Orthorhombic FrNa2Bi from first principles

The starting structure is a guess, made by putting other elements into another crystal's structure, with its cell estimated from like compounds, by learned potentials and a fit to DFT's volumes. Relaxed with r2SCAN (VASP) in place of r2SCAN (our DFT code), this cell has proportions that differ by 2%, so its geometry is uncertain.

r2SCAN: meta-GGA DFT (our DFT code), gave the structure
PBEsol: plane-wave DFT (our DFT code), relaxed for itself
r2SCAN+D3(BJ)-ATM+SOC: meta-GGA DFT (our DFT code), relaxed for itself
PET-MAD-S 1.6: machine-learned potential, relaxed for itself

Computing times, on virtual CPUs of a shared AMD EPYC server
Method | k-points | One run
r2SCAN (our DFT code) | 7×5×5 | 87 s on 1 CPU
r2SCAN (VASP) | 7×5×5 | not given
PBEsol (our DFT code) | 7×5×5 | 55 s on 1 CPU
MS-B86bl (VASP) | 7×5×5 | not given
r2SCAN+D3(BJ)-ATM+SOC (our DFT code) | 7×5×5 | 68 s on 4 CPUs
HSE06 (VASP) | 4×3×3 | not given
PET-MAD-S 1.6 | n/a | under 1 s on 1 CPU
One run is the wall time to compute the 8-atom cell from scratch, at fixed geometry with those k-points, plus any analysis of its bands, orbitals and charges, which differs between methods.

The density of states is a broadened average over interpolated bands, and can be 20% or more from the value at the Fermi level itself.

Orthorhombic, Pmmn (No. 59, origin choice 1), with a = 5.506 Å, b = 7.755 Å, c = 7.924 Å
Na 4e (0, 0.210, 0.602)
Bi 2b (0, 1/2, 0.310)
Fr 2a (0, 0, 0.086)

Band gap (eV): r2SCAN gives 0.13, PBEsol gives 0.00, r2SCAN+D3(BJ)-ATM+SOC gives 0.00
Formation energy (eV/atom): r2SCAN gives −0.490, PBEsol gives −0.364, r2SCAN+D3(BJ)-ATM+SOC gives −0.494, PET-MAD-S 1.6 gives −0.461
Volume per atom (Å³): r2SCAN gives 42.29, PBEsol gives 40.74, r2SCAN+D3(BJ)-ATM+SOC gives 40.97, PET-MAD-S 1.6 gives 41.38
Bulk modulus (GPa): PBEsol gives 12, PET-MAD-S 1.6 gives 11
Density of states at E_F (states/eV per atom): PBEsol gives 0.17, r2SCAN+D3(BJ)-ATM+SOC gives 0.14
Shear modulus (GPa): PBEsol gives 6, PET-MAD-S 1.6 gives 8
Debye temperature from elasticity (K): PBEsol gives 106, PET-MAD-S 1.6 gives 122
Highest phonon at Γ (cm⁻¹): PBEsol gives 177, PET-MAD-S 1.6 gives 177

At 0 K, PBEsol finds no imaginary vibration at the zone centre.